SrPt6B2 (P6/mmm)

SrPt6B2 was built from CaPt6B2 (P6/mmm; itself a constructed crystal) by replacing Ca by Sr.

Structure relaxed by r2SCAN in our DFT code. Relaxed separately: PBEsol (our DFT code) and the machine-learned potential SevenNet-0.

Computing times, on virtual CPUs of a shared AMD EPYC server
Method | k-points | One run
r2SCAN (our DFT code) | 6×6×5 | 32 s on 1 CPU
PBEsol (our DFT code) | 6×6×5 | 13 s on 1 CPU
MS2 (GPAW) | 6×6×5 | not given
mBEEF (VASP) | 6×6×5 | not given
HSE06 (our DFT code) | 6×6×5 | 45 s on 4 CPUs
HSE12s (our DFT code) | 6×6×5 | 50 s on 4 CPUs
SevenNet-0 | n/a | under 1 s on 1 CPU
One run is the wall time to compute the 9-atom cell from scratch, at fixed geometry with those k-points, plus any analysis of its bands, orbitals and charges, which differs between methods.

The resistivity is only the part that phonons cause in a perfect, ordered crystal, by the Boltzmann equation with harmonic phonons and no thermal expansion. In tests, half of 74 compounds measured 1.1 to 2 times r2SCAN's value, or 1.2 to 2.1 times PBEsol's, in part from their defects. A quarter measured more, carbides often several times as much, and a few about a third less than was computed. Spin-orbit coupling is left out, and can matter with Pt: in tests with Ta, W, Re, Ir and Pt, leaving it out put the resistivity 4 to 36% low. The mean over directions is the inverse of the mean conductivity, and is near a polycrystal's value.

The crystal is hexagonal (P6/mmm). Its primitive cell in POSCAR format:
SrPt6B2
1.0
5.6311 0 0
-2.8156 4.8767 0
0 0 5.4911
B Sr Pt
2 1 6
Direct
0.3333 0.6667 0.5
0.6667 0.3333 0.5
0 0 0
0.5 0 0.2462
0.5 0 0.7538
0.5 0.5 0.2462
0.5 0.5 0.7538
0 0.5 0.2462
0 0.5 0.7538

At 0 K, r2SCAN finds no imaginary vibration in a supercell of 72 atoms.

Method | Formation energy (eV/atom) | Volume per atom (Å³) | Resistivity from phonons at 300 K (mean over directions), in μΩ cm | Bulk modulus (GPa)
r2SCAN | −0.618 | 16.75 | 8.41 | n/a
PBEsol | −0.533 | 16.46 | 7.97 | 180
SevenNet-0 | −0.507 | 17.29 | n/a | 152

It has no band gap in r2SCAN, and the states at the Fermi level are mainly Pt d. It has none in HSE06 or HSE12s either.